Relaxed crystal structures

Pb3Te4 (R-3m), relaxed in r2SCAN:
{"group": "R-3m", "cell": {"a": 4.489, "c": 41.641}, "sites": [["Pb", "3a", 0, 0, 0], ["Pb", "6c", 0, 0, 0.4294], ["Te", "6c", 0, 0, 0.1364], ["Te", "6c", 0, 0, 0.2878]]}

Pb5Sn2Te8 (P-3m1), relaxed in r2SCAN:
{"group": "P-3m1", "cell": {"a": 4.504, "c": 29.033}, "sites": [["Pb", "1a", 0, 0, 0], ["Te", "2d", "1/3", "2/3", 0.0666], ["Pb", "2d", "1/3", "2/3", 0.8664], ["Te", "2c", 0, 0, 0.1996], ["Pb", "2d", "1/3", "2/3", 0.2675], ["Te", "2d", "1/3", "2/3", 0.6671], ["Sn", "2c", 0, 0, 0.401], ["Te", "2d", "1/3", "2/3", 0.4542]]}

Pb3BiTe5 (P3m1), relaxed in r2SCAN:
{"group": "P3m1", "cell": {"a": 4.473, "c": 18.35}, "sites": [["Te", "1a", 0, 0, 0], ["Bi", "1b", "1/3", "2/3", 0.0923], ["Te", "1c", "2/3", "1/3", 0.201], ["Pb", "1a", 0, 0, 0.313], ["Te", "1b", "1/3", "2/3", 0.4138], ["Pb", "1c", "2/3", "1/3", 0.5308], ["Te", "1a", 0, 0, 0.6274], ["Pb", "1b", "1/3", "2/3", 0.7536], ["Te", "1c", "2/3", "1/3", 0.8426]]}

Pb5Bi3Te10 (P-3m1), relaxed in r2SCAN:
{"group": "P-3m1", "cell": {"a": 4.489, "c": 36.687}, "sites": [["Bi", "1a", 0, 0, 0], ["Te", "2d", "1/3", "2/3", 0.0494], ["Pb", "2d", "1/3", "2/3", 0.8857], ["Te", "2c", 0, 0, 0.1584], ["Te", "2d", "1/3", "2/3", 0.24], ["Bi", "2d", "1/3", "2/3", 0.7149], ["Te", "2c", 0, 0, 0.3409], ["Pb", "2d", "1/3", "2/3", 0.3936], ["Te", "2d", "1/3", "2/3", 0.553], ["Pb", "1b", 0, 0, 0.5]]}

Tl2Pb5Bi2Te10 (R-3m), relaxed in r2SCAN:
{"group": "R-3m", "cell": {"a": 4.539, "c": 111.098}, "sites": [["Pb", "3a", 0, 0, 0], ["Te", "6c", 0, 0, 0.3162], ["Pb", "6c", 0, 0, 0.3681], ["Te", "6c", 0, 0, 0.0515], ["Pb", "6c", 0, 0, 0.2637], ["Te", "6c", 0, 0, 0.4191], ["Tl", "6c", 0, 0, 0.1039], ["Te", "6c", 0, 0, 0.2119], ["Bi", "6c", 0, 0, 0.4722], ["Te", "6c", 0, 0, 0.1539]]}

Pb5Sn4Te10 (P4/m), relaxed in r2SCAN:
{"group": "P4/m", "cell": {"a": 10.09, "c": 6.37}, "sites": [["Pb", "1d", 0.5, 0.5, 0.5], ["Pb", "4j", 0.19, 0.4126, 0], ["Sn", "4k", 0.2857, 0.1016, 0.5], ["Te", "1b", 0, 0, 0.5], ["Te", "1c", 0.5, 0.5, 0], ["Te", "4j", 0.2918, 0.1002, 0], ["Te", "4k", 0.1933, 0.3985, 0.5]]}
